Relaxed surfaces of CuGaTe2 (P-4m2)

Miller indices refer to the conventional cell with roughly a = 4.3 Å, c = 6.0 Å. A slab's termination, or an adsorbate's site, needn't be the most stable one. Unless it was free, the lattice is the bulk crystal's, which may come from another functional.

A (001) slab (6 Cu, 6 Ga and 12 Te atoms), relaxed in r2SCAN:
24
Lattice="6.0146 0 0 0 6.0146 0 0 0 32.3819" pbc="T T F"
Cu 0 0 8.304
Te 1.684 1.684 8.527
Te 4.331 4.331 8.527
Ga 3.007 0 10.141
Ga 0 3.007 10.141
Te 4.529 1.486 11.753
Te 1.486 4.529 11.753
Cu 3.007 3.007 13.136
Cu 0 0 13.204
Te 1.514 1.514 14.595
Te 4.501 4.501 14.595
Ga 3.007 0 16.191
Ga 0 3.007 16.191
Te 4.521 1.494 17.787
Te 1.494 4.521 17.787
Cu 0 0 19.246
Cu 3.007 3.007 19.178
Te 1.522 1.522 20.629
Te 4.493 4.493 20.629
Ga 3.007 0 22.241
Ga 0 3.007 22.241
Te 4.691 1.324 23.855
Te 1.324 4.691 23.855
Cu 3.007 3.007 24.077

A (001) slab (3 Cu, 3 Ga and 6 Te atoms), relaxed in r2SCAN with the first 6 atoms held:
12
Lattice="4.253 0 0 0 4.253 0 0 0 30.9574" pbc="T T F"
Te 2.126 0 11.746
Cu 0 0 13.171
Te 0 2.126 14.595
Ga 2.126 2.126 16.191
Te 2.126 0 17.787
Cu 0 0 19.211
Cu 0 0 7.427
Te 0 2.126 8.46
Ga 2.126 2.126 10.174
Te 0 2.126 20.611
Ga 2.126 2.126 22.268
Te 2.126 0 23.804

A (112) slab (7 Cu, 7 Ga and 14 Te atoms), relaxed in r2SCAN:
28
Lattice="6.0146 0 0 0 8.5244 0 0 0 27.1674" pbc="T T F"
Te 1.504 4.346 6.925
Te 1.417 0.034 7.084
Cu 2.602 6.437 7.744
Ga 2.616 2.243 7.784
Cu 0.22 4.296 9.155
Te 4.584 6.302 9.264
Ga 0.028 8.496 9.331
Te 4.644 2.249 9.419
Cu 3.069 2.18 11.445
Te 1.558 4.247 11.377
Te 1.58 0.087 11.502
Ga 3.088 6.414 11.461
Te 4.58 2.104 13.515
Cu 0.083 0.037 13.584
Ga 0.067 4.299 13.584
Te 4.58 6.494 13.652
Ga 3.088 2.183 15.707
Cu 3.069 6.418 15.723
Te 1.58 8.511 15.665
Te 1.558 4.351 15.791
Te 4.644 6.349 17.749
Ga 0.028 0.102 17.836
Te 4.584 2.296 17.903
Cu 0.22 4.302 18.013
Cu 2.602 2.161 19.423
Ga 2.616 6.355 19.383
Te 1.417 0.04 20.084
Te 1.504 4.252 20.243

A (113) slab (14 Cu, 14 Ga and 28 Te atoms), relaxed in r2SCAN with the first 18 atoms held:
56
Lattice="11.2662 0 0 -3.211 11.5927 0 0 0 25.972" pbc="T T F"
Ga 8.872 5.578 11.313
Ga 7.266 11.374 11.313
Te 0.87 1.801 11.802
Te -0.736 7.597 11.802
Cu 3.239 0.897 12.149
Cu 1.633 6.693 12.149
Te 4.805 2.891 12.496
Te 3.2 8.688 12.496
Ga 7.266 2.013 12.986
Ga 5.661 7.809 12.986
Te 8.925 4.032 13.475
Te 7.319 9.829 13.475
Cu 0.028 3.128 13.823
Cu -1.578 8.925 13.823
Te 1.594 5.122 14.17
Te -0.011 10.919 14.17
Ga 4.055 4.244 14.659
Ga 2.45 10.04 14.659
Te 1.691 2.364 7.426
Te -0.059 7.882 7.45
Cu 0.566 0.323 8.008
Te 4.032 9.043 8.087
Te 5.774 3.228 8.152
Ga 2.193 7.367 8.529
Ga 3.917 1.589 8.587
Te 9.599 4.384 9.071
Te 7.959 9.92 9.183
Cu 6.032 8.265 9.278
Cu 7.867 2.601 9.35
Ga -0.797 9.092 9.602
Ga 0.695 3.443 9.69
Te 2.524 5.344 10.163
Te 0.893 11.116 10.161
Cu 4.906 4.304 10.327
Cu 3.303 10.117 10.323
Te 7.999 0.602 10.824
Te 6.377 6.383 10.849
Te 5.792 6.215 15.115
Te 7.358 0.426 15.155
Cu 6.486 10.995 15.645
Cu 8.125 5.198 15.653
Te -0.045 1.509 15.804
Te -1.613 7.308 15.816
Ga 2.506 0.839 16.275
Ga 0.866 6.414 16.379
Cu 6.455 2.216 16.628
Cu 5.096 7.995 16.688
Te 2.598 8.417 16.781
Te 4.051 2.857 16.9
Ga -0.874 3.404 17.42
Ga -2.451 9.178 17.419
Te 7.939 3.825 17.82
Te 6.395 9.701 17.886
Cu 1.048 9.823 17.969
Te 0.794 4.995 18.524
Te -0.954 11.007 18.557

A (100) slab (8 Cu, 8 Ga and 16 Te atoms), relaxed in r2SCAN:
32
Lattice="4.253 0 0 0 12.0813 0 0 0 31.2719" pbc="T T F"
Te 0 4.563 6.717
Ga 2.126 4.144 8.212
Cu 0 5.716 9.128
Te 2.126 7.286 9.083
Te 2.126 1.669 9.294
Cu 0 0.46 9.806
Ga 2.126 8.816 11.192
Te 0 10.491 11.25
Te 0 4.52 11.451
Ga 2.126 2.93 11.62
Cu 0 11.866 13.436
Cu 0 6.002 13.536
Te 2.126 7.413 13.467
Te 2.126 1.228 13.598
Te 0 4.503 15.629
Ga 2.126 8.945 15.605
Te 0 10.544 15.643
Ga 2.126 2.904 15.667
Te 2.126 7.269 17.674
Cu 0 12.043 17.736
Te 2.126 1.373 17.805
Cu 0 5.825 17.836
Ga 2.126 8.97 19.652
Te 0 10.56 19.821
Te 0 4.451 20.022
Ga 2.126 2.775 20.08
Cu 0 6.501 21.466
Te 2.126 7.709 21.978
Cu 0 11.757 22.144
Te 2.126 1.245 22.189
Ga 2.126 10.185 23.06
Te 0 10.604 24.555
